Relaxed structures: I41/amd TaBO4(100) on C2/m MnPS3(001)

2 cells of TaBO4(100) on 2 of MnPS3(001), with [010] along [1-10]; the film is strained by −2.8% and −4.9% in the plane and +2.3% along its normal. The learned potential PET-MAD placed the film on the substrate, for up to three pairs of terminations. DFT then relaxed up to 6 Å on each side of the interface, with the rest of the substrate held and the rest of the film rigid, and the same atoms of each slab alone.

The interface (24 B, 12 Mn, 96 O, 12 P, 36 S and 24 Ta atoms), relaxed in r2SCAN+rVV10:
204
Lattice="3.0137 -5.2192 0 9.0411 5.2192 0 0 0 50.4" pbc="T T F"
S 3.032 -3.523 6.696
S 6.046 -1.696 6.696
S 3.108 0 6.704
S 9.135 0 6.704
S 6.046 1.696 6.696
S 9.059 3.523 6.696
P 5.069 0 7.215
P 11.096 0 7.215
Mn 5.066 -3.475 8.313
Mn 2.052 -1.744 8.313
Mn 8.08 -1.744 8.313
Mn 8.08 1.744 8.313
P 5.063 0 9.41
P 11.091 0 9.41
S 4.086 -1.696 9.93
S 0.997 0 9.922
S 7.024 0 9.922
S 4.086 1.696 9.93
S 10.114 1.696 9.93
S 7.1 3.523 9.93
S 5.019 -3.523 13.193
S 2.006 -1.696 13.193
S 8.033 -1.696 13.193
S 5.095 0 13.2
S 11.123 0 13.2
S 8.033 1.696 13.193
P 1.029 0 13.712
P 7.056 0 13.712
Mn 4.04 -1.744 14.809
Mn 4.04 1.744 14.809
Mn 10.067 1.744 14.809
Mn 7.054 3.475 14.809
P 1.023 0 15.907
P 7.051 0 15.907
S 3.06 -3.523 16.427
S 6.074 -1.696 16.427
S 2.985 0 16.419
S 9.012 0 16.419
S 6.074 1.696 16.427
S 9.088 3.523 16.427
S 4.001 -1.702 19.689
S 1.059 -0.009 19.695
S 7.082 -0.007 19.701
S 3.998 1.693 19.692
S 10.025 1.687 19.684
S 7.008 3.511 19.687
P 3.022 -0.006 20.221
P 9.047 -0.01 20.22
Mn 3.018 -3.481 21.293
Mn 6.024 -1.746 21.305
Mn 6.029 1.744 21.304
Mn 9.041 3.467 21.293
P 3.006 0.009 22.426
P 9.039 0.01 22.424
S 5.034 -3.508 22.905
S 2.023 -1.706 22.924
S 8.04 -1.687 22.939
S 4.976 0.025 22.936
S 11.015 0.004 22.92
S 8.056 1.714 22.903
O 4.65 -2.01 25.572
O 2.51 0.125 25.572
O 9.21 0.52 25.572
O 6.98 2.809 25.571
O 3.475 -3.959 26.45
O 6.942 0.473 26.463
O 3.682 2.07 26.451
O 9.254 2.855 26.461
B 3.811 -2.549 26.572
B 8.33 0.058 26.577
B 3.347 0.661 26.577
B 7.864 3.271 26.57
O 8.171 4.68 26.646
O 2.438 -2.108 26.66
O 8.026 -1.35 26.657
O 4.718 0.219 26.669
Ta 5.979 -1.309 26.752
Ta 1.176 -0.581 26.752
Ta 10.492 1.316 26.752
Ta 5.706 2.014 26.752
O 4.54 -2.221 27.853
O 2.613 0.332 27.853
O 8.988 0.518 27.854
O 7.21 2.815 27.853
O 6.361 -1.07 28.733
O 0.792 -0.819 28.731
O 10.893 1.522 28.731
O 5.303 1.81 28.733
O 3.948 -3.735 29.899
B 2.609 -3.243 29.879
Ta 4.888 -1.93 29.868
O 2.86 -1.836 29.857
O 8.471 -1.121 29.872
B 7.128 -0.63 29.879
O 4.294 -0.052 29.858
Ta 2.266 0.042 29.868
Ta 9.407 0.683 29.869
O 7.376 0.774 29.884
B 4.546 1.355 29.879
O 3.206 1.846 29.899
Ta 6.789 2.648 29.868
O 8.82 2.557 29.885
B 9.068 3.961 29.879
O 7.725 4.452 29.873
O 6.364 -1.061 31.006
O 0.791 -0.827 31.005
O 10.885 1.549 31.006
O 5.311 1.782 31.005
O 4.552 -2.123 31.899
O 2.601 0.235 31.9
O 9.072 0.487 31.899
O 7.122 2.844 31.9
O 3.53 -3.961 33.034
B 3.792 -2.56 33.039
O 2.446 -2.081 33.045
O 8.05 -1.352 33.034
Ta 6.021 -1.273 33.039
Ta 1.133 -0.615 33.039
B 8.312 0.049 33.039
O 4.708 0.192 33.043
O 6.966 0.529 33.045
B 3.363 0.672 33.039
Ta 10.542 1.337 33.039
Ta 5.653 1.995 33.039
O 3.625 2.074 33.032
O 9.229 2.801 33.043
B 7.884 3.281 33.039
O 8.145 4.683 33.032
O 4.558 -2.132 34.178
O 2.597 0.244 34.179
O 9.078 0.478 34.178
O 7.118 2.854 34.179
O 6.368 -1.07 35.073
O 0.784 -0.818 35.072
O 10.889 1.539 35.073
O 5.305 1.791 35.072
O 3.955 -3.723 36.216
B 2.61 -3.242 36.212
Ta 4.9 -1.919 36.212
O 2.871 -1.841 36.205
O 8.475 -1.113 36.216
B 7.13 -0.633 36.212
Ta 2.254 0.032 36.212
O 4.283 -0.047 36.207
Ta 9.42 0.69 36.212
O 7.392 0.769 36.205
B 4.545 1.354 36.212
O 3.199 1.834 36.218
Ta 6.775 2.642 36.212
O 8.804 2.563 36.207
B 9.066 3.964 36.212
O 7.72 4.443 36.218
O 6.364 -1.061 37.352
O 0.791 -0.827 37.351
O 10.885 1.549 37.352
O 5.311 1.782 37.351
O 4.552 -2.123 38.245
O 2.601 0.235 38.246
O 9.072 0.487 38.245
O 7.122 2.844 38.246
O 3.543 -3.965 39.368
B 3.794 -2.561 39.373
O 2.454 -2.071 39.377
O 8.064 -1.355 39.368
Ta 6.032 -1.266 39.385
Ta 1.123 -0.622 39.385
B 8.315 0.049 39.373
O 4.701 0.182 39.376
O 6.974 0.539 39.377
B 3.361 0.672 39.374
Ta 10.553 1.344 39.385
Ta 5.643 1.988 39.385
O 3.611 2.076 39.367
O 9.222 2.792 39.376
B 7.882 3.281 39.374
O 8.132 4.686 39.367
O 4.556 -2.125 40.52
O 2.6 0.238 40.52
O 9.076 0.485 40.52
O 7.12 2.847 40.52
O 6.426 -1.047 41.402
O 0.733 -0.841 41.401
O 10.946 1.562 41.402
O 5.254 1.768 41.401
Ta 4.956 -1.89 42.497
Ta 2.202 0.001 42.497
Ta 9.477 0.719 42.497
Ta 6.723 2.611 42.497
O 3.97 -3.686 42.71
B 2.587 -3.258 42.696
O 2.906 -1.845 42.698
O 8.491 -1.076 42.71
B 7.108 -0.649 42.696
O 4.252 -0.045 42.697
O 7.427 0.764 42.698
B 4.571 1.367 42.694
O 3.189 1.797 42.705
O 8.772 2.564 42.697
B 9.092 3.976 42.694
O 7.71 4.407 42.705
O 6.246 -1.14 43.701
O 0.911 -0.75 43.699
O 10.766 1.47 43.701
O 5.431 1.86 43.699

The strained slab of I41/amd TaBO4(100) alone (24 B, 96 O and 24 Ta atoms), relaxed in r2SCAN+rVV10:
144
Lattice="3.0137 -5.2192 0 9.0411 5.2192 0 0 0 32" pbc="T T F"
O 4.674 -2.043 6.937
O 2.479 0.155 6.937
O 9.196 0.565 6.937
O 6.998 2.766 6.937
O 3.489 -3.959 7.91
B 3.813 -2.547 7.937
O 2.429 -2.119 7.935
O 8.011 -1.349 7.917
B 8.334 0.062 7.937
O 4.724 0.231 7.935
O 6.949 0.489 7.928
B 3.34 0.659 7.936
O 3.665 2.071 7.91
O 9.245 2.842 7.927
B 7.86 3.269 7.936
O 8.184 4.681 7.916
Ta 5.973 -1.301 8.128
Ta 1.179 -0.586 8.128
Ta 10.493 1.309 8.128
Ta 5.701 2.022 8.128
O 4.504 -2.162 9.227
O 2.649 0.274 9.227
O 9.022 0.453 9.227
O 7.172 2.879 9.227
O 6.367 -1.078 10.107
O 0.785 -0.809 10.106
O 10.888 1.531 10.107
O 5.305 1.801 10.106
Ta 4.886 -1.928 11.242
O 2.856 -1.835 11.245
O 4.296 -0.052 11.245
Ta 2.266 0.041 11.242
Ta 9.406 0.682 11.242
O 7.377 0.774 11.246
O 8.816 2.558 11.246
Ta 6.787 2.65 11.242
O 3.948 -3.732 11.262
B 2.607 -3.241 11.255
O 8.469 -1.122 11.261
B 7.128 -0.631 11.255
B 4.545 1.354 11.254
O 3.204 1.845 11.262
B 9.065 3.963 11.254
O 7.724 4.454 11.261
O 6.363 -1.06 12.381
O 0.789 -0.827 12.38
O 10.884 1.55 12.381
O 5.31 1.783 12.38
O 4.55 -2.122 13.273
O 2.6 0.235 13.275
O 9.071 0.487 13.273
O 7.12 2.845 13.275
O 3.528 -3.961 14.408
B 3.79 -2.56 14.414
O 2.444 -2.08 14.42
O 8.049 -1.351 14.408
Ta 6.02 -1.272 14.413
Ta 1.131 -0.614 14.414
B 8.311 0.05 14.414
O 4.707 0.192 14.417
O 6.965 0.529 14.42
B 3.362 0.672 14.414
Ta 10.54 1.337 14.413
Ta 5.652 1.996 14.414
O 3.623 2.074 14.407
O 9.227 2.802 14.417
B 7.882 3.282 14.414
O 8.144 4.684 14.407
O 4.556 -2.131 15.553
O 2.596 0.245 15.554
O 9.077 0.478 15.553
O 7.117 2.854 15.554
O 6.367 -1.07 16.448
O 0.783 -0.818 16.446
O 10.887 1.54 16.448
O 5.303 1.792 16.446
O 3.953 -3.722 17.59
B 2.608 -3.242 17.587
Ta 4.898 -1.919 17.587
O 2.87 -1.84 17.58
O 8.474 -1.112 17.59
B 7.129 -0.632 17.587
Ta 2.253 0.033 17.586
O 4.282 -0.047 17.581
Ta 9.419 0.691 17.587
O 7.39 0.769 17.58
B 4.544 1.355 17.587
O 3.198 1.834 17.593
Ta 6.773 2.642 17.586
O 8.802 2.563 17.581
B 9.064 3.964 17.587
O 7.718 4.444 17.593
O 6.363 -1.06 18.727
O 0.789 -0.827 18.726
O 10.884 1.55 18.727
O 5.31 1.783 18.726
O 4.55 -2.122 19.619
O 2.6 0.235 19.621
O 9.071 0.487 19.619
O 7.12 2.845 19.621
O 3.542 -3.964 20.743
B 3.793 -2.56 20.748
O 8.062 -1.355 20.743
B 8.313 0.049 20.748
B 3.36 0.672 20.749
O 3.61 2.077 20.742
B 7.88 3.282 20.749
O 8.13 4.686 20.742
O 2.453 -2.071 20.751
Ta 6.031 -1.265 20.76
Ta 1.121 -0.621 20.759
O 4.7 0.183 20.75
O 6.973 0.539 20.751
Ta 10.552 1.344 20.76
Ta 5.642 1.988 20.759
O 9.22 2.792 20.75
O 4.554 -2.124 21.895
O 2.598 0.238 21.895
O 9.075 0.485 21.895
O 7.119 2.848 21.895
O 6.424 -1.047 22.777
O 0.732 -0.841 22.776
O 10.945 1.563 22.777
O 5.252 1.769 22.776
Ta 4.955 -1.89 23.872
Ta 2.201 0.002 23.872
Ta 9.476 0.72 23.872
Ta 6.721 2.611 23.872
O 3.969 -3.685 24.085
B 2.586 -3.258 24.071
O 2.905 -1.845 24.072
O 8.489 -1.076 24.085
B 7.106 -0.648 24.071
O 4.25 -0.045 24.071
O 7.426 0.765 24.072
B 4.57 1.367 24.069
O 3.188 1.797 24.079
O 8.771 2.565 24.071
B 9.09 3.977 24.069
O 7.708 4.407 24.079
O 6.244 -1.14 25.076
O 0.909 -0.749 25.073
O 10.765 1.47 25.076
O 5.43 1.86 25.073
